Relaxed structures: CdTe/Zn0.4375Mg0.5625Te on CdTe(110)

Each layer is strained to the substrate's lattice, and an alloy is one quasirandom cell.

Bulk Zn0.4375Mg0.5625Te, strained in its (110) plane (9 Mg, 16 Te and 7 Zn atoms), relaxed in r2SCAN+rVV10:
32
Lattice="9.232 0 0 0 13.056 0 0 0 8.6598" pbc="T T T"
Te 2.229 4.951 1.142
Te 7.031 5.056 1.109
Mg 4.603 6.537 1.099
Zn 0.049 6.59 1.122
Te 2.307 11.456 1.088
Te 6.925 11.546 1.141
Zn 0.03 12.992 1.117
Zn 4.586 13.006 1.12
Te 0.088 1.64 3.182
Te 4.515 1.666 3.176
Zn 2.28 3.233 3.195
Mg 6.935 3.217 3.227
Te 0.01 8.302 3.176
Te 4.625 8.36 3.219
Zn 2.308 9.804 3.204
Zn 6.945 9.817 3.178
Te 2.296 4.827 5.341
Te 6.934 11.366 5.339
Te 6.906 4.929 5.439
Mg 0.011 6.527 5.372
Mg 4.568 6.538 5.365
Te 2.298 11.293 5.421
Mg 0.017 12.949 5.371
Mg 4.6 12.951 5.369
Te 9.226 1.535 7.638
Te 4.626 1.553 7.642
Mg 2.3 3.169 7.62
Te 0.098 8.195 7.645
Te 4.513 8.263 7.576
Mg 6.931 9.748 7.622
Zn 2.287 9.783 7.637
Mg 6.937 3.21 7.663

A superlattice of the two layers (32 Cd, 18 Mg, 64 Te and 14 Zn atoms), relaxed in r2SCAN:
128
Lattice="9.232 0 0 0 13.056 0 0 0 35.7836" pbc="T T T"
Te 2.303 11.323 1.064
Cd 4.597 13.005 1.146
Te 2.306 4.853 1.151
Te 6.922 4.892 1.169
Cd 0.017 6.528 1.157
Cd 4.596 6.525 1.169
Te 6.922 11.38 1.164
Cd 0.013 13.007 1.153
Cd 2.306 9.765 3.441
Te 0.003 1.587 3.466
Te 4.611 1.584 3.462
Cd 2.307 3.231 3.472
Cd 6.922 3.229 3.468
Te 0.001 8.127 3.49
Te 4.614 8.131 3.494
Cd 6.925 9.762 3.487
Te 2.308 4.856 5.789
Te 6.924 4.854 5.786
Cd 0.001 6.491 5.8
Cd 4.616 6.491 5.796
Te 2.308 11.391 5.763
Te 6.925 11.396 5.795
Cd 0.002 13.027 5.79
Cd 4.615 13.028 5.79
Te 0.002 1.597 8.104
Te 4.616 1.596 8.108
Cd 2.309 3.232 8.105
Cd 6.925 3.23 8.102
Te 0.002 8.128 8.108
Te 4.616 8.131 8.098
Cd 2.308 9.767 8.087
Cd 6.926 9.763 8.105
Te 2.309 4.863 10.417
Te 6.926 4.865 10.41
Cd 0.002 6.501 10.425
Cd 4.616 6.496 10.404
Te 2.308 11.389 10.408
Te 6.926 11.391 10.418
Cd 0.002 13.026 10.42
Cd 4.616 13.026 10.426
Te 0.003 1.601 12.732
Te 4.619 1.596 12.744
Cd 2.312 3.234 12.731
Cd 6.926 3.234 12.72
Te 4.617 8.121 12.716
Cd 2.309 9.759 12.722
Cd 6.927 9.756 12.727
Te 0.003 8.117 12.75
Te 6.927 4.84 15.046
Cd 4.619 6.491 15.025
Te 2.309 11.398 15.029
Te 6.931 11.392 15.033
Cd 0.002 13.032 15.047
Te 2.311 4.84 15.062
Cd 0.003 6.49 15.071
Cd 4.621 13.034 15.07
Te 4.616 8.173 17.303
Te 0.003 1.521 17.416
Te 4.619 1.552 17.433
Cd 2.293 3.207 17.384
Cd 6.944 3.21 17.369
Te 0.013 8.104 17.406
Cd 2.294 9.802 17.366
Cd 6.949 9.796 17.373
Te 7.015 5.058 19.537
Mg 4.61 6.543 19.543
Te 2.229 4.988 19.61
Zn 0.024 6.566 19.574
Te 2.308 11.555 19.622
Te 6.928 11.589 19.603
Zn 0.023 13.039 19.589
Zn 4.595 13.048 19.594
Te 0.079 1.688 21.644
Te 4.526 1.713 21.636
Zn 2.283 3.262 21.648
Te 0.005 8.32 21.604
Te 4.623 8.386 21.643
Zn 6.944 9.844 21.626
Mg 6.935 3.253 21.656
Zn 2.304 9.825 21.669
Te 2.309 4.872 23.788
Mg 0.026 6.555 23.809
Mg 4.579 6.585 23.804
Te 6.929 11.405 23.787
Mg 0.024 12.979 23.82
Mg 4.586 12.985 23.818
Te 6.912 4.976 23.859
Te 2.296 11.322 23.879
Te 4.518 8.292 26.026
Te 4.622 1.601 26.071
Te 9.225 1.578 26.068
Mg 2.291 3.213 26.056
Mg 6.941 3.25 26.066
Te 0.088 8.228 26.073
Zn 2.286 9.811 26.087
Mg 6.928 9.788 26.068
Te 2.222 4.984 28.236
Te 7.013 5.079 28.189
Zn 0.032 6.614 28.204
Mg 4.591 6.571 28.213
Te 2.305 11.491 28.19
Te 6.924 11.578 28.243
Zn 0.027 13.033 28.206
Zn 4.586 13.044 28.203
Te 0.083 1.668 30.281
Te 4.522 1.699 30.261
Zn 2.28 3.258 30.284
Mg 6.937 3.253 30.311
Te 0.005 8.328 30.26
Te 4.625 8.39 30.332
Zn 2.305 9.828 30.299
Zn 6.945 9.853 30.291
Te 2.307 4.881 32.415
Mg 0.026 6.552 32.446
Mg 4.587 12.984 32.449
Te 6.915 4.983 32.516
Mg 4.579 6.57 32.472
Te 2.303 11.323 32.515
Te 6.929 11.413 32.451
Mg 0.028 12.982 32.475
Te 4.62 1.647 34.652
Te 9.226 1.657 34.664
Mg 2.309 3.227 34.675
Mg 6.921 3.25 34.708
Te 0.08 8.248 34.676
Te 4.521 8.252 34.704
Mg 6.917 9.747 34.697
Zn 2.297 9.763 34.692
